Relaxed structures: In0.4375Ga0.5625As0.5Sb0.5/In0.9375Al0.0625As0.8125Sb0.1875 on GaSb(110)

Each layer is strained to the substrate's lattice, and an alloy is one quasirandom cell.

Bulk In0.4375Ga0.5625As0.5Sb0.5, strained in its (110) plane (8 As, 9 Ga, 7 In and 8 Sb atoms), relaxed in r2SCAN+rVV10:
32
Lattice="8.6394 0 0 0 12.218 0 0 0 8.5528" pbc="T T T"
In 8.574 0.046 1.03
Sb 2.103 4.396 1.001
In 4.265 6.133 1.021
As 6.419 10.732 0.995
Sb 6.518 4.536 1.108
Sb 2.212 10.612 1.1
Ga 4.388 12.145 1.142
In 0.044 6.268 1.166
As 4.364 1.271 3.252
As 8.607 1.36 3.344
In 2.185 2.793 3.273
Sb 4.24 7.683 3.322
In 6.551 9.288 3.254
In 6.466 2.916 3.367
As 0.066 7.732 3.352
Ga 2.069 9.188 3.374
As 6.516 4.736 5.301
Ga 8.575 6.182 5.289
As 2.132 10.75 5.315
Ga 4.302 12.081 5.289
Sb 2.151 4.625 5.398
Ga 4.415 6.062 5.369
As 6.504 10.842 5.42
Ga 0.019 12.168 5.366
As 0.064 1.471 7.331
In 6.572 3.042 7.323
Sb 4.353 7.797 7.348
Ga 2.172 9.292 7.321
Ga 2.059 2.916 7.402
Sb 8.607 7.827 7.386
Ga 6.464 9.402 7.435
Sb 4.253 1.414 7.451

Bulk In0.9375Al0.0625As0.8125Sb0.1875, strained in its (110) plane (1 Al, 13 As, 15 In and 3 Sb atoms), relaxed in r2SCAN+rVV10:
32
Lattice="8.6394 0 0 0 12.218 0 0 0 8.717" pbc="T T T"
In 4.306 0.002 1.106
As 2.194 4.58 1.122
As 6.444 4.585 1.134
In 4.312 6.145 1.106
As 2.205 10.657 1.122
As 6.432 10.653 1.122
In 0.002 6.035 1.179
In 0.011 12.113 1.17
In 6.461 2.974 3.207
As 0.011 7.662 3.249
As 0.027 1.517 3.257
As 4.306 1.496 3.257
In 2.199 3.061 3.282
In 2.194 9.142 3.273
In 6.436 9.115 3.288
As 4.297 7.569 3.356
In 4.322 0.031 5.435
As 2.3 4.665 5.411
Sb 6.365 4.662 5.417
In 0.099 6.111 5.358
Al 4.226 6.217 5.43
As 2.194 10.691 5.414
As 6.444 10.687 5.414
In 8.638 12.148 5.359
As 4.294 7.57 7.541
Sb 0.021 1.524 7.631
As 4.299 1.499 7.644
In 2.264 3.169 7.609
Sb 0.007 7.656 7.647
In 2.262 9.244 7.621
In 6.362 9.218 7.608
In 6.379 3.087 7.704

A superlattice of the two layers (2 Al, 42 As, 18 Ga, 44 In and 22 Sb atoms), relaxed in r2SCAN:
128
Lattice="8.6394 0 0 0 12.218 0 0 0 34.5398" pbc="T T T"
In 4.285 6.274 0.939
Sb 2.179 4.498 1.076
As 6.349 10.756 1.092
Ga 4.38 0.029 1.192
Sb 6.458 4.574 1.154
In 8.559 12.195 1.201
In 0.035 6.229 1.269
Sb 2.259 10.664 1.253
As 4.369 1.338 3.316
In 2.19 2.84 3.319
Sb 4.248 7.719 3.333
As 8.602 1.414 3.428
In 6.459 2.978 3.429
As 0.057 7.779 3.404
In 6.533 9.335 3.351
Ga 2.083 9.216 3.484
Ga 8.576 6.237 5.345
Ga 4.303 12.129 5.343
As 6.529 4.778 5.374
Ga 4.421 6.087 5.385
As 2.131 10.797 5.403
Ga 0.021 0.015 5.455
Sb 2.144 4.668 5.453
As 6.508 10.899 5.499
As 0.067 1.526 7.42
In 6.572 3.094 7.402
Sb 4.352 7.829 7.379
Sb 8.607 7.874 7.44
Ga 2.174 9.331 7.396
Sb 4.252 1.47 7.493
Ga 2.06 2.972 7.473
Ga 6.46 9.442 7.5
Sb 2.111 4.442 9.639
In 4.266 6.19 9.638
As 6.416 10.777 9.605
In 8.581 0.08 9.655
Sb 6.519 4.591 9.739
Sb 2.223 10.654 9.72
Ga 4.39 12.194 9.722
In 0.051 6.314 9.764
As 4.367 1.308 11.825
In 2.191 2.832 11.919
As 0.066 7.798 11.93
In 6.544 9.346 11.868
As 8.608 1.403 11.961
In 6.463 2.957 11.993
Sb 4.242 7.729 11.961
Ga 2.075 9.242 11.997
Ga 8.579 6.232 13.838
As 6.526 4.786 13.923
Ga 4.303 12.131 13.86
Ga 0.027 0.015 13.992
Sb 2.138 4.679 14.033
Ga 4.413 6.105 14.019
As 2.136 10.785 13.952
As 6.508 10.881 14.051
Sb 4.246 1.572 15.92
As 0.082 1.544 15.966
In 6.59 3.141 15.988
Sb 8.623 7.793 15.962
Ga 2.165 9.306 15.956
Ga 6.49 9.364 16.021
Ga 2.052 3.052 16.111
Sb 4.349 7.788 16.051
As 2.133 4.471 18.139
As 2.152 10.601 18.063
As 6.503 10.634 18.134
In 0.028 12.189 18.113
As 6.498 4.556 18.189
In 0.018 6.072 18.197
In 4.311 12.108 18.165
In 4.296 6.023 18.258
In 6.469 2.917 20.241
As 4.302 1.435 20.295
As 0.034 1.47 20.285
In 2.193 3.018 20.337
As 0.024 7.616 20.317
In 2.184 9.117 20.264
In 6.449 9.064 20.296
As 4.284 7.528 20.44
In 0.097 6.046 22.415
As 2.198 10.645 22.426
As 6.434 10.631 22.434
In 8.633 12.083 22.373
As 2.309 4.618 22.462
Sb 6.35 4.612 22.451
Al 4.22 6.189 22.509
In 4.321 12.21 22.491
Sb 0.016 1.463 24.649
In 2.261 3.105 24.645
As 4.294 7.535 24.601
In 2.255 9.202 24.643
In 6.366 9.178 24.642
As 4.3 1.441 24.715
In 6.378 3.033 24.736
Sb 0.004 7.606 24.701
As 2.184 4.531 26.861
As 6.444 4.532 26.882
In 4.309 6.084 26.854
As 2.196 10.609 26.871
As 6.435 10.607 26.881
In 0.008 12.075 26.927
In 4.304 12.169 26.91
In 8.636 5.993 26.963
As 0.025 1.476 29.018
In 6.462 2.933 28.961
In 2.195 3.019 29.016
In 2.184 9.087 29.021
In 6.441 9.057 29.04
As 4.304 1.454 29.069
As 4.295 7.522 29.082
As 0.009 7.588 29.062
As 2.304 4.621 31.145
Al 4.228 6.18 31.148
As 2.189 10.661 31.143
In 8.627 12.092 31.115
Sb 6.346 4.6 31.185
In 0.084 6.055 31.205
As 6.44 10.644 31.152
In 4.323 12.197 31.261
As 4.302 7.601 33.194
In 2.299 3.036 33.266
Sb 0.02 1.46 33.386
In 6.353 2.97 33.432
In 2.265 9.246 33.357
In 6.348 9.267 33.398
Sb 8.63 7.691 33.459
As 4.305 1.335 33.568
